Relaxed surfaces of Ca2La2MgTi3O12 (P1)

Miller indices refer to the conventional cell with roughly a = 5.5 Å, b = 5.6 Å, c = 7.8 Å, alpha = 89.9°, beta = 90.0°, gamma = 89.9°. A slab's termination, or an adsorbate's site, needn't be the most stable one. Unless it was free, the lattice is the bulk crystal's, which may come from another functional.

A (100) slab (4 Ca, 4 La, 2 Mg, 24 O and 6 Ti atoms), relaxed in r2SCAN with the first 16 atoms held:
40
Lattice="5.5355 0 0 0.0185 7.7568 0 0 0 26.2251" pbc="T T F"
O 5.298 7.619 11.273
Mg 5.396 1.884 11.721
Ca 2.384 3.755 11.672
La 2.826 0.039 11.778
Ti 5.444 5.791 11.774
O 5.506 3.912 12.094
O 1.487 1.627 12.935
O 1.438 6.084 12.903
O 4.224 6.091 13.29
O 4.194 1.571 13.36
O 2.707 3.864 14.012
Ca 0.086 0.015 14.43
Ti 2.637 1.907 14.458
La 5.263 3.748 14.483
Ti 2.66 5.758 14.514
O 2.548 7.677 14.831
O 4.337 1.783 8.025
O 4.374 5.855 8.097
O 2.456 3.844 8.553
La 5.456 3.786 8.915
Ti 2.839 1.922 9.021
Ca 0.053 7.722 9.038
Ti 2.876 5.729 9.061
O 2.522 7.675 9.138
O 1.05 2.025 9.948
O 1.012 5.561 10.082
O 3.718 2.207 10.562
O 3.716 5.422 10.629
O 1.036 2.067 15.504
O 0.955 5.576 15.498
O 3.749 5.479 15.928
O 3.805 2.165 15.982
Ti 0.222 5.719 17.221
La 2.786 0.117 17.298
Mg 0.151 2.002 17.281
O 5.259 7.588 17.251
Ca 2.864 3.779 17.463
O 5.209 3.998 17.611
O 1.774 5.8 18.072
O 1.909 1.867 18.197

A (001) slab (4 Ca, 4 La, 2 Mg, 24 O and 6 Ti atoms), relaxed in r2SCAN with the first 16 atoms held:
40
Lattice="5.4703 0 0 0.0196 5.5354 0 0 0 29.6322" pbc="T T F"
Ti 0.057 2.617 12.046
Mg 2.801 5.385 12.029
O 1.18 1.069 12.299
O 1.599 3.729 12.352
Ca 2.744 2.374 13.899
La 0.095 5.242 13.887
O 5.085 2.688 14.004
O 3.177 5.494 14.055
O 1.221 1.067 15.614
O 1.604 3.775 15.577
Ti 0.12 2.64 15.898
Ti 2.861 5.433 15.935
O 3.975 1.423 16.226
O 4.373 4.207 16.233
O 0.439 2.526 17.816
O 2.362 5.289 17.764
O 1.27 1.093 7.903
O 1.539 3.826 7.949
Ti 0.143 2.71 8.252
Ti 2.663 5.494 8.273
O 4.021 1.27 8.442
O 4.257 4.025 8.45
Ca 5.408 0.038 10.015
O 2.345 5.347 10.03
O 0.431 2.514 10.053
La 2.879 2.771 10.1
O 4.013 1.461 11.744
O 4.429 4.164 11.671
Ca 0.025 0.099 17.905
La 2.857 2.843 17.908
O 4.471 4.24 19.525
O 3.967 1.511 19.554
Mg 2.762 5.377 19.807
Ti 0.098 2.619 19.882
O 1.123 1.012 20.065
O 1.668 3.683 20.074
Ca 2.879 2.303 21.462
La 5.347 5.235 21.579
O 5.153 2.752 21.742
O 3.179 0.058 21.89

A (010) slab (4 Ca, 4 La, 2 Mg, 24 O and 6 Ti atoms), relaxed in r2SCAN with the first 16 atoms held:
40
Lattice="5.4703 0 0 -0.0127 7.7568 0 0 0 26.3664" pbc="T T F"
La 0.07 4.015 11.645
O 2.337 0.138 11.683
Ti 2.835 1.966 11.831
Mg 2.775 5.873 11.792
O 3.152 3.846 11.896
Ca 0.011 7.746 12.013
O 1.215 2.285 13.001
O 1.174 5.6 13.011
O 3.97 1.672 13.355
O 3.995 6.129 13.415
Ca 2.739 3.996 14.312
O 0.433 0.079 14.455
Ti 0.114 1.997 14.573
O 5.08 3.891 14.626
Ti 0.052 5.848 14.559
La 2.84 7.711 14.762
O 3.887 5.962 8.012
O 3.888 1.9 8.07
O 0.414 0.084 8.769
Ca 2.902 3.953 8.881
Ti 5.341 1.956 9.104
Ti 5.343 5.942 9.074
La 2.745 0.022 9.19
O 5.233 3.92 9.162
O 1.643 5.635 9.913
O 1.705 2.255 10.032
O 4.442 6.213 10.613
O 4.455 1.645 10.671
O 1.744 2.292 15.593
O 1.626 5.579 15.603
O 4.5 1.696 16.074
O 4.404 6.137 16.114
O 2.65 0.147 17.235
Ti 2.558 2.043 17.27
La 0.047 4.081 17.314
Mg 2.627 5.834 17.348
Ca 0.147 7.738 17.466
O 3.166 3.813 17.571
O 1.057 2.061 18.204
O 0.879 5.811 18.301

A (11-2) slab (8 Ca, 8 La, 4 Mg, 48 O and 12 Ti atoms), relaxed in r2SCAN with the first 32 atoms held:
80
Lattice="7.7686 0 0 0.0965 11.0129 0 0 0 26.2486" pbc="T T F"
O 7.698 2.622 11.388
Ca 7.53 5.19 11.682
O 7.694 8.57 11.749
Ca 0.031 0.024 11.831
La 3.843 0.077 11.843
Ti 1.82 2.647 11.769
Mg 5.706 2.634 11.781
La 3.665 5.271 11.778
O 3.83 7.743 11.8
Ti 1.86 8.207 11.807
Ti 5.723 8.17 11.823
O 3.699 2.637 12.228
O 5.941 0.925 12.933
O 1.531 4.196 12.875
O 6.112 6.605 12.938
O 2.151 9.745 12.923
O 1.483 1.38 13.311
O 1.681 7.073 13.33
O 6.006 3.876 13.379
O 5.49 9.26 13.357
O 3.86 5.388 14.134
Ca 3.692 7.957 14.427
O 3.759 0.325 14.494
Mg 1.868 5.401 14.526
Ti 5.75 5.414 14.514
La 7.595 8.037 14.524
O 7.761 10.51 14.545
Ca 3.961 2.791 14.576
La 7.774 2.844 14.589
Ti 1.885 10.937 14.568
Ti 5.79 10.974 14.552
O 7.63 5.404 14.974
O 1.617 1.754 8.04
O 5.495 3.692 8.085
O 1.773 7.069 8.11
O 5.812 9.087 8.096
O 3.862 10.883 8.682
Ca 3.623 2.359 8.875
Mg 1.809 0.017 9.033
La 7.617 2.491 8.98
O 7.688 5.14 9.007
Ti 5.631 5.121 9.098
Ti 1.789 5.618 9.138
O 3.82 5.729 9.124
Ca 3.883 8.131 9.062
La 7.716 8.274 9.111
Ti 5.636 10.658 9.078
O 7.635 10.8 9.195
O 5.445 1.386 10.057
O 2.176 3.817 10.175
O 5.972 7.047 10.188
O 2.079 9.175 10.164
O 2.021 1.036 10.742
O 5.566 4.32 10.705
O 1.566 6.484 10.734
O 5.435 9.683 10.662
O 5.501 7.023 15.542
O 5.919 1.56 15.601
O 2.09 3.708 15.629
O 2.275 9.337 15.606
O 1.6 0.982 16.148
O 5.414 4.152 16.11
O 5.651 9.896 16.171
O 2.075 6.656 16.283
O 7.799 8.264 17.044
Ti 5.81 2.436 17.223
O 7.654 2.931 17.226
Ti 1.92 2.951 17.243
Ti 1.972 8.389 17.177
Ca 7.701 10.735 17.193
Ca 7.781 5.544 17.314
Mg 5.797 8.028 17.255
La 3.802 10.878 17.333
O 3.754 2.372 17.402
La 3.994 5.633 17.415
O 3.801 8.23 17.665
O 5.862 0.949 18.193
O 5.899 6.278 18.237
O 1.84 9.97 18.182
O 1.96 4.377 18.258

A (1-12) slab (8 Ca, 8 La, 4 Mg, 48 O and 12 Ti atoms), relaxed in r2SCAN with the first 32 atoms held:
80
Lattice="7.7962 0 0 0.114 10.9806 0 0 0 26.2864" pbc="T T F"
O 7.806 8.09 11.403
Ca 0.059 5.502 11.706
O 7.64 2.151 11.751
Ti 1.906 2.6 11.81
Ti 5.789 2.559 11.798
O 3.787 2.995 11.826
La 4.002 5.471 11.777
Ti 1.898 8.089 11.796
Mg 5.796 8.078 11.782
La 3.789 10.68 11.812
Ca 7.562 10.676 11.833
O 3.773 8.084 12.232
O 5.447 1.021 12.932
O 1.452 4.07 12.926
O 1.638 9.73 12.924
O 6.089 6.432 12.979
O 1.59 6.932 13.307
O 2.1 1.439 13.389
O 5.933 3.697 13.373
O 6.138 9.375 13.352
O 3.862 5.341 14.147
Ca 3.911 2.753 14.449
La 0.058 2.722 14.521
Mg 1.852 5.329 14.526
Ti 5.751 5.34 14.54
O 3.81 10.383 14.495
Ti 1.959 10.79 14.542
O 7.64 0.246 14.57
Ca 3.618 7.927 14.576
La 7.641 7.93 14.556
Ti 5.872 10.831 14.554
O 7.626 5.335 14.976
O 1.751 1.754 8.045
O 5.843 3.652 8.096
O 2.039 7.013 8.12
O 5.939 9.105 8.062
O 3.975 10.829 8.792
Ca 3.923 8.227 8.895
La 7.769 2.42 9.047
Ca 3.649 2.496 9.028
O 7.723 5.563 9.017
La 7.78 8.115 9.05
Mg 1.881 0.025 9.052
O 3.763 4.979 9.111
Ti 5.841 5.082 9.135
Ti 1.98 5.526 9.119
Ti 5.769 10.612 9.096
O 7.724 10.837 9.204
O 5.476 6.879 9.997
O 5.519 1.526 10.172
O 1.621 3.759 10.207
O 2.175 9.153 10.17
O 2.119 1.071 10.722
O 2.056 6.424 10.723
O 5.642 9.715 10.672
O 6.027 4.263 10.77
O 5.332 1.36 15.581
O 2.117 3.667 15.631
O 5.498 7 15.606
O 1.693 9.153 15.572
O 1.939 0.893 16.151
O 5.481 4.216 16.157
O 2.216 6.575 16.241
O 6.054 9.66 16.155
O 7.735 2.542 17.029
Ca 7.628 0.056 17.224
Mg 5.69 2.419 17.235
Ti 1.846 2.818 17.22
O 7.754 7.787 17.201
Ti 5.717 7.877 17.211
Ti 1.8 8.338 17.215
Ca 7.633 5.327 17.289
La 3.731 5.259 17.373
O 3.903 8.347 17.414
La 4.048 10.941 17.365
O 3.644 2.559 17.66
O 1.684 4.35 18.201
O 5.709 6.393 18.221
O 1.737 9.79 18.199
O 5.757 0.698 18.254

A (-112) slab (8 Ca, 8 La, 4 Mg, 48 O and 12 Ti atoms), relaxed in r2SCAN with the first 32 atoms held:
80
Lattice="7.7962 0 0 -0.0699 10.9749 0 0 0 26.8058" pbc="T T F"
O 3.787 5.58 11.642
Ca 3.911 8.204 11.88
La 0.058 8.275 11.911
Mg 5.774 0.049 12.05
Ti 1.876 0.063 12.038
O 3.751 0.499 12.042
Ti 1.906 5.564 12.037
O 7.714 10.645 12.038
Ti 5.789 5.553 12.078
Ca 3.596 2.844 12.197
La 7.619 2.823 12.193
O 7.64 5.506 12.486
O 5.468 3.937 13.141
O 1.568 1.576 13.193
O 2.1 7.145 13.196
O 5.305 9.426 13.31
O 2.172 4.364 13.496
O 5.447 6.688 13.614
O 6.067 1.248 13.694
O 1.989 9.873 13.683
O 7.64 8.328 14.387
Ca -0.033 10.951 14.626
La 3.98 0.048 14.657
O 3.84 2.418 14.783
Mg 1.83 2.797 14.795
Ti 5.728 2.811 14.783
O 7.604 3.247 14.787
Ti 1.845 8.3 14.824
Ti 5.758 8.312 14.782
La 3.675 5.57 14.938
Ca 7.448 5.591 14.942
O 3.696 8.254 15.231
O 5.62 4.007 7.993
O 5.661 0.999 8.299
O 6.049 6.73 8.267
O 2.016 4.417 8.371
Ca 7.585 5.138 8.835
Ti 5.828 2.602 9.114
O 0.014 2.708 9.115
La 4.127 5.383 9.051
O 3.838 8.089 9.104
Ti 5.849 8.134 9.321
O 7.686 8.781 9.262
Ti 1.86 2.966 9.432
Mg 1.855 8.174 9.456
La 3.885 0.109 9.556
Ca 7.452 0.133 9.603
O 3.78 2.653 9.594
O 1.713 1.021 10.281
O 5.49 9.843 10.403
O 6.04 4.505 10.532
O 1.403 6.574 10.486
O 6.041 1.659 10.865
O 5.897 7.223 10.949
O 1.701 3.833 11.021
O 2.146 9.411 10.965
O 5.929 10.009 15.807
O 5.444 4.37 15.944
O 1.529 6.616 15.878
O 1.498 1.191 15.994
O 6.124 7.238 16.32
O 1.455 9.373 16.296
O 2.074 3.989 16.506
O 5.834 1.786 16.565
O 3.819 0.158 17.188
Ca 3.712 2.607 17.174
La 0.124 2.721 17.34
Mg 5.709 5.664 17.375
Ti 5.691 10.85 17.418
Ti 1.748 5.714 17.485
O 3.717 5.908 17.529
Ti 1.915 0.207 17.71
O 7.656 5.11 17.702
Ca 3.458 8.398 17.827
O 7.56 0.153 17.853
La -0.017 8.581 18.012
O 5.496 9.369 18.437
O 2 1.806 18.537
O 1.59 7.047 18.66
O 1.866 9.778 18.832

A (111) slab (6 Ca, 6 La, 3 Mg, 36 O and 9 Ti atoms), relaxed in r2SCAN with the first 24 atoms held:
60
Lattice="7.7686 0 0 3.8425 8.6712 0 0 0 26.0478" pbc="T T F"
O 1.559 3.163 11.254
O 7.703 8.143 11.307
Mg 5.71 7.774 11.442
Ti 9.593 7.79 11.45
O 5.989 3.726 11.579
O 3.703 7.35 11.584
O 6.112 0.988 12.088
Ca 3.966 5.168 12.465
La 7.778 5.173 12.519
O 1.681 0.762 12.656
O 3.83 2.425 12.814
O 6.011 6.645 13.121
Ti 5.723 2.537 13.226
Ti 1.86 2.563 13.256
O 9.304 7.223 13.267
O 7.694 2.732 13.583
O 2.107 4.403 13.665
Ca 7.534 8.668 13.839
La 11.438 8.601 13.945
O 5.418 4.186 14.216
O 5.49 1.421 14.741
O 3.864 6.401 14.794
Ti 5.755 6.047 14.937
Mg 9.641 6.032 14.928
O 7.864 0.388 7.538
O 3.578 0.307 7.872
Mg 5.731 0.882 8.033
Ti 1.799 0.918 8.094
O 9.699 5.618 8.235
O 2.003 2.642 8.573
La 3.725 6.898 9.045
O 5.577 2.507 9.088
Ca 7.873 6.919 9.067
O 7.618 4.249 9.449
Ti 9.498 4.355 9.533
O 9.783 8.387 9.566
O 1.553 0.309 9.791
Ti 5.746 4.222 9.838
O 5.845 6.157 9.825
O 3.793 4.424 9.976
La 3.608 1.777 10.554
Ca 7.627 1.84 10.56
O 9.302 5.968 10.768
O 2.202 1.99 14.984
O 7.667 5.612 15.066
O 6.142 7.867 15.474
Ca 7.946 3.411 16.112
O 7.731 0.669 16.252
La 3.732 3.528 16.357
O 9.501 7.705 16.374
Ti 5.72 0.987 16.53
O 10.013 5.085 16.734
O 5.528 5.53 16.754
Ti 1.84 0.858 16.867
O 3.89 0.868 16.965
Ca 3.777 6.97 17.137
O 6.009 2.619 17.171
La 7.466 6.984 17.297
O 1.724 2.46 17.555
O 5.601 8.164 18.088
